Relaxed structures: I41/a CaZnF4(001) on Pnna GeAsSe(001)

2 cells of CaZnF4(001) on 1 of GeAsSe(001), with [100] along [100]; the film is strained by −2.8% and −2.8% in the plane and +2.6% along its normal. The learned potential PET-MAD placed the film on the substrate, for up to three pairs of terminations. DFT then relaxed up to 6 Å on each side of the interface, with the rest of the substrate held and the rest of the film rigid, and the same atoms of each slab alone.

The interface (16 As, 14 Ca, 56 F, 16 Ge, 16 Se and 14 Zn atoms), relaxed in r2SCAN+rVV10:
132
Lattice="5.0911 0 0 0 10.1889 0 0 0 56" pbc="T T F"
Se 4.739 1.583 7.006
Se 2.9 8.609 7.004
As 2.148 4.232 7.282
As 0.402 5.965 7.28
Ge 3.823 0 8.488
Ge 1.03 2.556 8.68
Ge 1.521 7.64 8.682
Ge 3.821 5.096 8.884
As 2.145 0.879 10.08
As 0.406 9.315 10.086
Se 4.718 3.491 10.36
Se 2.925 6.698 10.36
Se 2.181 3.502 12.983
Se 0.365 6.687 12.983
As 4.691 0.873 13.218
As 2.945 9.316 13.218
Ge 1.273 5.094 14.469
Ge 3.595 2.547 14.644
Ge 4.041 7.642 14.644
Ge 1.273 0 14.82
As 4.691 4.222 16.071
As 2.945 5.967 16.071
Se 2.181 1.592 16.306
Se 0.365 8.597 16.306
Se 4.726 1.592 18.904
Se 2.91 8.597 18.904
As 2.146 4.222 19.139
As 0.4 5.967 19.139
Ge 3.818 0 20.39
Ge 1.05 2.547 20.566
Ge 1.496 7.642 20.566
Ge 3.818 5.094 20.741
As 2.146 0.873 21.992
As 0.4 9.316 21.992
Se 4.726 3.502 22.227
Se 2.91 6.687 22.227
Se 2.176 3.482 24.885
Se 0.363 6.692 24.887
As 4.685 0.87 25.076
As 2.949 9.298 25.079
Ge 1.271 5.087 26.359
Ge 3.615 2.535 26.529
Ge 4.016 7.635 26.536
Ge 1.27 10.177 26.658
As 4.692 4.213 27.944
As 2.942 5.952 27.949
Se 2.196 1.54 28.158
Se 0.352 8.624 28.163
F 4.894 1.669 30.192
F 2.398 3.793 30.158
F 0.161 6.354 30.161
F 2.763 8.485 30.155
Zn 1.266 2.547 31.004
Zn 1.368 7.537 30.997
Ca 3.869 10.133 31.108
Ca 3.87 5.024 31.246
F 2.165 1.14 31.947
F 0.445 8.907 31.981
F 0.344 3.752 32.218
F 2.279 6.294 32.172
F 4.716 1.098 32.949
F 2.911 3.769 32.934
F 2.993 8.949 32.926
F 4.801 6.271 32.952
Ca 1.331 5.041 33.936
Zn 3.857 7.599 33.949
Ca 1.329 10.136 33.869
Zn 3.903 2.494 33.953
F 2.53 1.568 34.918
F 0.134 8.515 34.922
F 0.096 3.437 34.991
F 2.568 6.649 34.98
F 0.1 0.872 35.688
F 2.574 4.115 35.682
F 0.1 5.966 35.688
F 2.574 9.209 35.682
Ca 1.334 2.496 36.722
Zn 3.878 5.043 36.732
Ca 1.334 7.591 36.722
Zn 3.878 10.138 36.732
F 2.935 1.254 37.77
F 4.824 3.742 37.771
F 2.935 6.348 37.77
F 4.824 8.837 37.771
F 0.392 1.253 38.481
F 2.278 3.742 38.479
F 0.392 6.348 38.481
F 2.278 8.836 38.479
Ca 3.879 2.495 39.528
Zn 1.331 5.042 39.519
Ca 3.879 7.59 39.528
Zn 1.331 10.136 39.519
F 2.644 0.874 40.562
F 0.029 4.111 40.569
F 2.644 5.968 40.562
F 0.029 9.206 40.569
F 0.028 1.567 41.287
F 2.645 3.419 41.292
F 0.028 6.662 41.287
F 2.645 8.514 41.292
Zn 1.332 2.496 42.337
Ca 3.879 5.043 42.326
Zn 1.332 7.591 42.337
Ca 3.879 10.138 42.326
F 2.279 1.195 43.376
F 0.39 3.801 43.374
F 2.279 6.289 43.376
F 0.39 8.896 43.374
F 4.822 1.168 44.105
F 2.939 3.829 44.106
F 4.822 6.262 44.105
F 2.939 8.923 44.106
Zn 3.877 2.497 45.096
Zn 3.877 7.591 45.096
Ca 1.333 5.043 45.168
Ca 1.333 10.137 45.168
F 2.548 1.596 46.12
F 0.135 3.379 46.112
F 2.548 6.69 46.12
F 0.135 8.474 46.112
F 0.101 0.843 47.004
F 2.58 4.129 46.992
F 0.101 5.938 47.004
F 2.58 9.223 46.992
Ca 1.335 2.493 47.888
Ca 1.335 7.587 47.888
Zn 3.877 5.04 48.1
Zn 3.877 10.134 48.1
F 2.805 1.229 48.958
F 4.96 3.761 48.958
F 2.805 6.323 48.958
F 4.96 8.855 48.958

The strained slab of I41/a CaZnF4(001) alone (14 Ca, 56 F and 14 Zn atoms), relaxed in r2SCAN+rVV10:
84
Lattice="5.0911 0 0 0 10.1889 0 0 0 32" pbc="T T F"
F 0.072 1.421 6.566
F 2.626 3.584 6.57
F 0.072 6.515 6.566
F 2.626 8.678 6.57
Zn 1.345 2.504 7.43
Zn 1.345 7.598 7.43
Ca 3.89 5.054 7.637
Ca 3.89 10.149 7.637
F 2.258 1.207 8.536
F 0.439 3.813 8.526
F 2.258 6.301 8.536
F 0.439 8.908 8.526
F 4.786 1.165 9.407
F 3.001 3.853 9.41
F 4.786 6.259 9.407
F 3.001 8.948 9.41
Zn 3.881 2.501 10.421
Ca 1.34 5.047 10.366
Zn 3.881 7.595 10.421
Ca 1.34 10.141 10.366
F 2.561 1.56 11.422
F 0.134 3.422 11.413
F 2.561 6.655 11.422
F 0.134 8.517 11.413
F 0.107 0.87 12.163
F 2.582 4.113 12.158
F 0.107 5.965 12.163
F 2.582 9.207 12.158
Ca 1.341 2.494 13.197
Zn 3.885 5.042 13.208
Ca 1.341 7.589 13.197
Zn 3.885 10.136 13.208
F 2.943 1.252 14.245
F 4.832 3.74 14.247
F 2.943 6.347 14.245
F 4.832 8.835 14.247
F 0.4 1.251 14.957
F 2.285 3.74 14.955
F 0.4 6.346 14.957
F 2.285 8.834 14.955
Ca 3.887 2.494 16.003
Zn 1.339 5.04 15.995
Ca 3.887 7.588 16.003
Zn 1.339 10.134 15.995
F 2.652 0.872 17.038
F 0.036 4.109 17.045
F 2.652 5.966 17.038
F 0.036 9.204 17.045
F 0.036 1.566 17.762
F 2.653 3.417 17.768
F 0.036 6.66 17.762
F 2.653 8.512 17.768
Zn 1.34 2.494 18.812
Ca 3.887 5.042 18.802
Zn 1.34 7.589 18.812
Ca 3.887 10.136 18.802
F 0.398 3.799 19.85
F 0.398 8.894 19.85
F 2.287 1.193 19.851
F 2.287 6.288 19.851
F 4.83 1.166 20.581
F 2.947 3.827 20.581
F 4.83 6.26 20.581
F 2.947 8.921 20.581
Zn 3.885 2.495 21.571
Ca 1.34 5.041 21.643
Zn 3.885 7.59 21.571
Ca 1.34 10.135 21.643
F 2.556 1.594 22.596
F 0.142 3.378 22.588
F 2.556 6.688 22.596
F 0.142 8.472 22.588
F 0.109 0.841 23.48
F 2.588 4.127 23.467
F 0.109 5.936 23.48
F 2.588 9.221 23.467
Ca 1.343 2.491 24.363
Ca 1.343 7.585 24.363
Zn 3.885 5.038 24.575
Zn 3.885 10.132 24.575
F 2.813 1.227 25.434
F 4.967 3.759 25.433
F 2.813 6.321 25.434
F 4.967 8.853 25.433
